Relaxed surfaces of CuSbAs2 (I-42d)

Miller indices refer to the conventional cell with roughly a = 5.8 Å, c = 11.8 Å. A slab's termination, or an adsorbate's site, needn't be the most stable one. Unless it was free, the lattice is the bulk crystal's, which may come from another functional.

A (110) slab (12 As, 6 Cu and 6 Sb atoms), relaxed in r2SCAN:
24
Lattice="7.0991 0 0 -2.4106 6.6772 0 0 0 24.8331" pbc="T T F"
As -1.251 5.813 7.082
Sb 1.322 6.529 7.121
As 3.628 2.394 7.65
Cu 5.567 3.586 7.752
As 0.089 2.671 9.158
Cu 2.361 3.344 9.326
Sb -2.386 6.633 9.293
As 2.207 5.729 9.511
As 3.435 2.344 11.163
Sb -1.18 3.36 11.397
Cu 1.169 6.674 11.4
As -1.117 6.019 11.545
As 2.432 6.019 13.288
Sb 2.369 3.36 13.436
Cu -2.381 6.674 13.433
As -0.114 2.344 13.671
As -1.343 5.729 15.322
Cu -1.188 3.344 15.507
Sb 1.163 6.633 15.54
As 3.638 2.671 15.675
Cu 2.017 3.586 17.081
As 0.079 2.394 17.184
Sb -2.228 6.529 17.713
As 2.299 5.813 17.751

A (110) slab with H added as an adsorbate (12 As, 6 Cu, 1 H and 6 Sb atoms), relaxed in r2SCAN with the first 12 atoms held:
25
Lattice="7.0991 0 0 -2.4106 6.6772 0 0 0 24.8331" pbc="T T F"
As -1.251 5.813 5.832
Sb 1.322 6.529 5.871
As 3.628 2.394 6.4
Cu 5.567 3.586 6.502
As 0.089 2.671 7.908
Sb -2.386 6.633 8.043
Cu 2.361 3.344 8.076
As 2.207 5.729 8.261
As 3.435 2.344 9.913
Sb -1.18 3.36 10.147
Cu 1.169 6.674 10.15
As -1.117 6.019 10.295
As 2.43 6.007 12.023
Cu 0.015 0.011 12.172
Sb 2.37 3.35 12.182
As -0.112 2.356 12.361
As -1.366 5.728 14.07
Cu -1.192 3.359 14.213
Sb 1.147 6.63 14.273
As 3.678 2.646 14.409
Cu 2.032 3.56 15.78
As 0.001 2.419 16.031
Sb -2.269 6.493 16.445
As 2.261 5.775 16.465
H -0.652 2.737 17.36

A (110) slab with H added as an adsorbate (12 As, 6 Cu, 1 H and 6 Sb atoms), relaxed in r2SCAN with the first 12 atoms held:
25
Lattice="7.0991 0 0 -2.4106 6.6772 0 0 0 24.8331" pbc="T T F"
As -1.251 5.813 5.832
Sb 1.322 6.529 5.871
As 3.628 2.394 6.4
Cu 5.567 3.586 6.502
As 0.089 2.671 7.908
Sb -2.386 6.633 8.043
Cu 2.361 3.344 8.076
As 2.207 5.729 8.261
As 3.435 2.344 9.913
Sb -1.18 3.36 10.147
Cu 1.169 6.674 10.15
As -1.117 6.019 10.295
As 2.438 6.045 12.008
Cu 0.024 0.027 12.173
Sb 2.384 3.385 12.179
As -0.093 2.369 12.414
As -1.34 5.703 14.032
Sb 3.53 0.015 14.226
As 3.651 2.713 14.413
Cu -1.04 3.359 14.355
Cu 1.664 3.41 15.517
As 2.226 5.613 16.301
As -0.401 2.324 16.411
Sb 4.768 6.384 16.411
H 1.046 2.68 16.97
